Relaxed surfaces of MgSiAl2O6 (R3)

Miller indices refer to the conventional cell with roughly a = 4.8 Å, c = 13.1 Å. A slab's termination, or an adsorbate's site, needn't be the most stable one. Unless it was free, the lattice is the bulk crystal's, which may come from another functional.

A (10-14) slab (8 Al, 4 Mg, 24 O and 4 Si atoms), relaxed in r2SCAN with the first 18 atoms held:
40
Lattice="4.7707 0 0 0 7.0084 0 0 0 24.3486" pbc="T T F"
O 1.496 3.142 10.302
O 3.15 6.791 10.264
Al 2.385 1.457 10.589
Mg 2.385 4.865 10.712
Si 0 2.782 11.132
Al 0 6.344 11.058
O 0.689 1.05 11.262
O 4.222 4.432 11.316
O 3.317 2.091 12.08
O 1.438 5.643 12.268
O 0.764 3.03 12.818
O 3.881 6.39 12.856
Al 0 4.705 13.143
Mg 0 1.104 13.266
Al 2.385 2.583 13.612
Si 2.385 6.029 13.686
O 3.075 4.298 13.816
O 1.837 0.671 13.87
O 1.396 6.124 7.181
O 0.605 3.503 7.704
O 3.832 6.86 7.756
Al 0.039 5.276 7.965
Mg 4.754 1.533 8.069
Si 2.359 6.513 8.424
Al 2.097 3.197 8.578
O 3.076 4.714 8.644
O 1.867 1.282 8.675
O 0.933 5.839 9.582
O 3.846 2.356 9.751
O 0.951 5.222 14.655
O 3.75 2.064 14.798
O 3.198 6.295 15.389
Mg 2.332 4.38 15.874
O 1.342 2.483 15.965
Al 4.74 5.788 16.045
Al 2.33 0.814 16.081
Si 4.473 2.508 16.228
O 4.173 4.113 16.585
O 1.133 6.739 16.822
O 3.631 1.51 17.158

A (10-11) slab (6 Al, 3 Mg, 18 O and 3 Si atoms), relaxed in r2SCAN with the first 12 atoms held:
30
Lattice="4.7707 0 0 -2.3853 4.5463 0 0 0 25.7512" pbc="T T F"
O 0.689 2.783 10.716
O 3.881 0.507 11.097
Si 0 4.288 11.582
O -1.454 3.184 11.978
Mg 0 1.701 12.404
O 1.837 1.004 12.66
O 0.764 3.546 13.116
Al 2.385 2.73 13.522
O 3.824 1.471 14.129
Al 2.385 0.203 14.325
O -1.696 4.035 14.654
O 1.496 1.758 15.035
O -1.376 3.384 6.923
O 1.115 1.829 7.991
Si 2.316 2.943 7.965
Mg 2.079 0.014 8.122
O 1.646 4.326 8.651
O 3.205 2.372 9.285
Al 0.016 1.451 9.559
O 1.405 0.205 10.125
Al 2.37 3.515 10.509
Si -0.019 0.982 15.452
O 0.988 4.427 15.915
O -0.581 2.186 16.452
Mg 2.348 2.906 16.661
O 0.869 0.22 17.261
Al 0.218 4.423 17.621
Al -0.018 1.601 18.066
O 0.984 2.984 18.261
O 3.196 1.165 18.599

A (11-26) slab (14 Al, 7 Mg, 42 O and 7 Si atoms), relaxed in r2SCAN with the first 30 atoms held:
70
Lattice="7.0084 0 0 -3.2475 7.5982 0 0 0 24.6273" pbc="T T F"
O 5.852 2.606 10.369
O 4.811 4.9 10.419
Mg 1.617 6.682 10.367
Al -1.79 6.723 10.483
O 3.543 7.552 10.532
O 2.395 0.774 10.823
O 1.184 3.716 10.785
Si -0.466 4.294 10.773
Al 3.097 4.319 10.843
O -0.105 5.982 11.053
O 4.811 0.407 12.023
Mg 1.617 2.189 11.971
O 2.605 5.711 11.973
Al 5.218 2.23 12.087
O 3.543 3.059 12.135
O -0.852 3.879 12.427
O -2.063 6.821 12.389
Al -0.151 7.424 12.446
Si 3.295 7.399 12.377
O -0.105 1.489 12.656
O 2.605 1.218 13.576
O 1.564 3.512 13.627
Mg -1.63 5.294 13.575
Al 1.971 5.335 13.691
O 0.296 6.164 13.739
O 4.945 2.328 13.992
Si 3.295 2.906 13.981
O 2.909 6.984 14.031
Al -0.151 2.931 14.05
O 3.656 4.594 14.26
O 0.42 6.463 6.81
O 3.015 6.957 7.143
Mg 0.907 0.762 7.189
O 2.108 4.154 7.158
Al 4.541 0.323 7.327
O 2.953 1.299 7.407
O 4.643 4.971 7.431
O 5.814 1.727 7.624
Si 3.04 5.386 7.601
Al -0.755 5.738 7.794
Mg 4.91 3.327 8.506
Al 1.503 3.648 8.801
O -1.369 7.106 8.774
O 1.027 1.837 8.866
O -0.193 4.42 8.889
Si 2.753 1.2 9.132
O 4.404 0.488 9.192
O 2.512 5.321 9.233
Al 6.331 1.267 9.341
O 3.176 2.879 9.434
Mg 5.42 0.739 15.191
Al 1.95 0.752 15.181
O -0.641 4.259 15.187
O 0.323 1.651 15.316
O -1.692 6.583 15.264
O 2.806 2.5 15.614
O 1.721 5.47 15.639
Si 0.023 5.938 15.683
O 3.656 0.08 15.847
Al 3.64 5.972 15.871
Al 3.51 1.489 16.936
Mg 1.898 4.027 16.939
O 3.268 7.545 16.868
Si 0.222 1.431 17.045
O 5.11 2.135 17.036
Al -1.315 3.969 16.98
O 3.964 4.639 17.038
O -0.291 5.463 17.234
O 1.834 1.042 17.347
O 0.262 2.975 17.612

A (01-15) slab (10 Al, 5 Mg, 30 O and 5 Si atoms), relaxed in r2SCAN with the first 18 atoms held:
50
Lattice="4.7707 0 0 2.3853 8.1356 0 0 0 24.9465" pbc="T T F"
Al 2.385 7.992 10.829
Al 2.385 4.766 10.873
O 3.317 6.374 10.925
O 4.222 1.669 11.186
O 5.535 5.363 11.561
Mg 2.385 2.092 11.796
Si 4.771 7.035 11.894
O 1.438 0.365 12.006
O 3.075 3.998 12.42
O 6.266 7.696 12.513
Al 4.771 4.495 13.029
Al 4.771 1.269 13.073
O 0.932 2.877 13.125
O 4.222 6.308 13.386
O 3.15 1.867 13.761
Mg 2.385 6.731 13.997
Si 2.385 3.538 14.094
O 6.209 5.003 14.207
O 2.655 4.554 6.989
O 6.403 7.32 7.34
Mg 4.622 1.057 7.455
Si 2.482 5.984 7.735
O 2.9 1.582 8.13
O 5.344 2.778 8.096
O 3.96 6.606 8.136
Al 2.299 3.362 8.334
Al 2.317 0.003 8.708
O 1.826 5.254 9.11
O 0.671 0.693 9.341
Mg 4.747 5.531 9.616
O 3.777 3.772 9.694
Si 4.908 2.471 9.753
O 5.466 7.517 10.202
O 1.546 3.079 10.343
O 0.697 0.484 14.566
O 3.859 4.173 14.71
Al 2.329 0.913 15.162
Al 4.786 5.939 15.332
O 5.707 7.541 15.369
O 1.799 2.77 15.548
O 3.16 6.477 15.947
Mg 4.715 3.363 16.275
Si 2.403 8.089 16.547
O 3.898 1.52 16.57
O 5.408 5.092 16.756
O 1.481 0.796 16.98
Al 2.437 2.293 17.217
Al 2.226 5.552 17.318
O 2.888 3.891 17.732
O 6.767 7.229 17.888

A (2-1-16) slab (14 Al, 7 Mg, 42 O and 7 Si atoms), relaxed in r2SCAN with the first 30 atoms held:
70
Lattice="7.0084 0 0 -3.2475 7.5982 0 0 0 26.341" pbc="T T F"
O -0.218 7.5 11.112
O 2.091 2.239 11.163
O 1.05 4.989 11.275
Al -0.664 5.707 11.315
Si 2.782 5.682 11.384
Al 4.705 0.513 11.674
O -0.619 1.447 11.703
O -2.577 6.137 11.742
Mg 1.104 0.472 11.79
O -1.366 3.945 11.971
O 3.03 4.395 12.716
O 2.091 6.732 12.766
O 4.298 1.884 12.879
Al 2.583 2.602 12.919
Si -0.979 2.577 12.988
O 0.671 3.032 13.345
Al 4.705 5.006 13.278
O -0.619 5.941 13.307
Mg 1.104 4.965 13.394
O 1.882 0.84 13.575
O 6.277 1.29 14.319
O 5.339 3.627 14.37
O -2.711 6.377 14.482
Al 2.583 7.095 14.522
Si -0.979 7.07 14.592
Al 0.944 1.901 14.882
O 2.629 2.835 14.911
O 0.671 7.525 14.949
Mg 4.351 1.86 14.998
O 1.882 5.333 15.178
O -0.832 5.594 7.19
O 3.489 6.098 7.924
O 4.888 3.629 8.115
Al 3.243 4.327 8.271
Si -0.613 4.415 8.292
Al -1.759 6.675 8.329
O 1.149 4.652 8.436
Mg 1.521 6.585 8.412
O 3.119 0.076 8.475
O 2.499 2.621 8.766
O 0.994 0.517 9.524
O -0.215 2.968 9.475
O -1.167 5.369 9.63
Si 2.81 1.205 9.656
Al 6.382 1.236 9.874
Al 1.472 3.585 10.015
O 4.506 1.606 10.087
O 3.149 4.55 10.145
Mg 4.857 3.537 10.205
O 2.39 7.058 10.332
O -0.761 5.749 15.884
O 1.51 0.508 15.958
O 0.588 3.209 16.106
Al -1.115 3.969 16.145
Si 2.243 4.036 16.201
O 5.272 2.138 16.645
O 3.903 4.346 16.595
Mg -2.621 6.252 16.624
Al 0.837 6.354 16.726
O 2.613 7.263 16.904
O 1.574 4.922 17.538
Al 2.09 0.969 17.619
Si 5.873 1.057 17.801
O 2.62 2.639 17.794
O -0.07 7.311 17.889
Al 4.374 3.067 18.016
O -1.17 4.095 18.062
O 0.429 1.288 18.263
Mg 0.636 3.407 18.289
O 4.95 1.625 18.985

A (02-21) slab (10 Al, 5 Mg, 30 O and 5 Si atoms), relaxed in r2SCAN with the first 20 atoms held:
50
Lattice="4.7707 0 0 -2.3853 8.7741 0 0 0 24.0287" pbc="T T F"
O 3.075 2.839 10.301
Al 0 3.625 10.329
O 1.438 4.846 10.722
Al 0 6.244 10.745
O -1.621 7.155 10.748
O 4.222 0.376 11.24
Mg 2.385 1.115 11.324
O 0.932 2.631 11.609
O -0.89 4.696 11.661
Si 2.385 3.796 11.75
O 0.689 6.902 12.342
Al 2.385 7.688 12.369
O 1.438 0.134 12.762
Al 0 1.533 12.785
O 3.15 2.444 12.788
O 1.837 4.439 13.281
Mg 0 5.177 13.364
O -1.454 6.694 13.649
O 1.496 8.759 13.701
Si 0 7.858 13.791
O 1.957 1.073 7.219
Mg 0.092 1.506 7.231
O 1.098 5.23 7.21
O 3.688 3.198 7.338
Si 0.053 4.27 7.869
O -1.669 7.612 8.287
Al -0.1 8.45 8.397
Al 2.519 2.206 8.603
O 3.847 0.749 8.693
O 0.911 3.1 8.75
Mg 2.255 5.886 8.766
O -0.668 5.025 9.165
O 0.904 7.306 9.505
O 1.486 0.659 9.7
Si 2.431 8.444 9.72
O 0.759 2.223 14.285
Al 2.417 3.059 14.357
O -0.916 4.222 14.907
O 0.807 6.641 14.958
Al 2.412 5.559 15.05
O -0.669 8.6 15.25
O 3.357 2.048 15.647
Si 0.13 2.973 15.64
Mg 2.161 8.574 15.665
O 1.443 4.065 15.758
O -1.753 6.524 16.443
Al -0.18 7.176 16.371
Al 2.23 1.065 16.537
O 0.709 1.849 16.816
O 0.706 8.445 17.229

A (10-10) slab (16 Al, 8 Mg, 48 O and 8 Si atoms), relaxed in r2SCAN with the first 30 atoms held:
80
Lattice="4.7707 0 0 0 12.998 0 0 0 25.7643" pbc="T T F"
O 3.881 9.708 11.292
O 0.764 3.327 11.382
Al 2.385 2.427 11.521
Mg 2.385 6.118 11.521
Si 2.385 8.832 11.521
Al 2.385 12.773 11.521
O 4.222 5.375 11.554
O 0.932 7.66 11.565
O 0.689 11.993 11.618
O 3.824 1.043 11.718
O 1.496 1.043 12.669
O 3.15 7.66 12.759
Si 0 0.167 12.899
Al 0 4.108 12.899
Al 0 6.76 12.899
O 1.837 9.708 12.932
Mg 0 10.45 12.899
O 3.317 11.993 12.942
O 3.075 3.327 12.995
O 1.438 5.375 13.096
O 3.881 5.375 14.046
O 0.764 11.993 14.136
O 4.222 1.043 14.309
Mg 2.385 1.785 14.276
O 0.932 3.327 14.319
Si 2.385 4.5 14.276
Al 2.385 8.441 14.276
Al 2.385 11.093 14.276
O 0.689 7.66 14.372
O 3.824 9.708 14.473
O 1.137 9.396 6.811
O 3.662 7.527 7.29
Mg 0.046 5.799 7.389
O 1.925 5.422 7.471
Si 0.034 8.648 7.632
O 3.432 0.845 8.18
Mg 2.168 10.166 8.332
Al 2.483 6.727 8.681
O 0.884 7.689 8.737
O 4.105 9.729 8.715
O 1.201 11.912 8.68
O 0.704 3.381 8.879
Al 2.275 4.213 8.859
Si 2.396 0.013 9.006
O 3.832 5.322 8.973
Mg 4.618 1.74 9.622
O 1.486 5.416 9.979
O 3.274 12.008 10.05
O 3.284 3.271 10.124
Al 0.09 11.123 10.085
O 1.703 0.98 10.162
Si 0.038 4.426 10.173
O 3.105 7.66 10.206
Al 4.766 8.436 10.238
O 1.425 9.716 10.282
Si 4.749 8.818 15.549
O 1.514 9.638 15.52
O 3.219 3.403 15.575
O 1.745 5.408 15.609
O 3.161 11.975 15.637
Al 0.038 12.877 15.594
O 3.365 7.66 15.72
O 1.492 1.037 15.911
Al 0.055 2.49 15.911
Mg 4.622 5.859 15.884
O 3.852 1.013 16.825
Si 2.525 12.964 16.839
Al 2.268 4.221 16.882
O 4.193 9.766 16.923
O 0.998 12.037 17.007
O 0.756 7.556 17.132
O 0.797 3.424 17.198
Al 2.481 7.024 17.214
Mg 2.244 10.042 17.486
O 3.27 5.497 17.566
Al 4.649 11.216 18.031
O 3.092 11.951 18.168
Al 4.641 8.589 18.298
O 2.983 8.171 18.476
O 0.723 9.983 18.962

A (10-17) slab (28 Al, 14 Mg, 84 O and 14 Si atoms), relaxed in r2SCAN with the first 52 atoms held:
140
Lattice="9.5414 0 0 -2.3853 10.5691 0 0 0 26.8516" pbc="T T F"
O -1.454 8.204 11.223
O 3.317 8.204 11.223
Al 2.385 0.428 11.623
Al 7.156 0.428 11.623
O -0.549 3.49 11.609
O 4.222 3.49 11.609
O 0.764 9.293 11.713
O 5.535 9.293 11.713
Si 0 1.845 11.83
Si 4.771 1.845 11.83
O 1.438 4.895 12.241
O 6.209 4.895 12.241
O 0.689 0.196 12.374
O 5.46 0.196 12.374
O -0.89 5.762 12.631
O 3.881 5.762 12.631
Mg 0 7.532 12.612
Mg 4.771 7.532 12.612
Al 2.385 9.052 12.591
Al 7.156 9.052 12.591
O 3.317 1.404 12.917
O 8.088 1.404 12.917
Al 0 4.196 13.316
Al 4.771 4.196 13.316
O 1.837 7.258 13.303
O 6.607 7.258 13.303
O 0.764 2.493 13.406
O 5.535 2.493 13.406
Si 2.385 5.613 13.523
Si 7.156 5.613 13.523
O -0.947 8.664 13.935
O 3.824 8.664 13.935
O 3.075 3.964 14.068
O 7.845 3.964 14.068
Mg 0 0.732 14.306
Mg 4.771 0.732 14.306
Al 2.385 2.251 14.285
Al 7.156 2.251 14.285
O 1.496 9.531 14.324
O 6.266 9.531 14.324
O 0.932 5.172 14.611
O 5.702 5.172 14.611
O 1.837 0.458 14.997
O 6.607 0.458 14.997
Al 2.385 7.965 15.01
Al 7.156 7.965 15.01
O 3.15 6.261 15.1
O 7.921 6.261 15.1
Si 0 9.382 15.217
Si 4.771 9.382 15.217
O 3.824 1.863 15.628
O 8.594 1.863 15.628
O 1.357 3.92 7.129
O 6.128 3.919 7.13
O -0.982 4.824 7.498
O 3.789 4.824 7.497
Mg -0.113 6.509 7.798
Mg 4.657 6.509 7.798
O 1.78 6.34 8.112
O 6.549 6.34 8.111
Al -0.018 3.38 8.157
Al 4.753 3.38 8.157
Si 2.287 4.724 8.225
Si 7.058 4.724 8.226
O 0.595 1.646 8.36
O 5.365 1.646 8.36
O -0.892 7.936 8.837
O 3.879 7.937 8.837
O 3.042 3.05 8.93
O 7.813 3.05 8.93
Mg 2.351 10.499 9.207
Mg 7.122 10.5 9.207
Al 2.066 1.612 9.328
Al 6.837 1.612 9.328
O 1.441 8.831 9.259
O 6.212 8.832 9.259
O 0.906 4.341 9.528
O 5.677 4.34 9.528
Al 2.371 7.26 9.656
Al 7.141 7.26 9.655
O -0.545 10.362 9.859
O 4.226 10.362 9.859
O 3.182 5.537 9.996
O 7.951 5.536 9.995
Si 0.004 8.603 10.102
Si 4.775 8.603 10.103
O 3.837 1.092 10.594
O 8.608 1.092 10.593
O 0.726 6.977 10.664
O 5.497 6.977 10.664
Mg 2.423 3.858 10.831
Mg 7.193 3.857 10.832
Al 0.006 5.3 10.806
Al 4.779 5.3 10.806
O 1.51 2.039 11.023
O 6.281 2.039 11.023
O 5.435 7.787 15.81
Mg 2.424 4.459 15.915
Mg 7.148 4.528 15.931
Al 0.028 5.989 15.887
Al 4.807 6.065 15.863
O 0.727 7.711 15.912
O 1.452 2.733 16.107
O 6.253 2.781 16.081
O -1.462 8.908 16.288
O 3.304 8.982 16.272
Al 2.331 1.157 16.675
Al 7.14 1.206 16.653
O 4.214 4.266 16.802
O 0.675 10.041 16.849
O -0.655 4.31 16.874
O 5.413 10.079 16.896
Si -0.015 2.555 17.039
Si 4.761 2.571 16.978
O 1.465 5.597 17.248
O 6.184 5.814 17.204
Al 7.075 9.788 17.414
Al 2.333 10.006 17.412
O 0.698 0.841 17.517
O 5.505 0.994 17.472
O 3.323 2.06 17.986
O 8.082 2.068 18.004
O 3.801 6.54 18.038
Mg 4.388 8.41 17.961
Mg 0.639 7.942 18.128
O -1.026 6.651 18.194
O 6.512 8.368 18.446
O 0.804 3.301 18.519
Al 4.918 5.023 18.49
Si 6.885 6.754 18.456
O 5.598 3.334 18.578
Si 2.41 5.874 18.584
Al -0.101 5.018 18.65
O 2.379 8.83 18.654
Al 7.27 3.232 18.986
Al 2.396 2.972 19.132
O 3.19 4.564 19.27
O 1.154 6.266 19.502
O 5.982 6.028 19.577
O 8.227 4.374 19.719
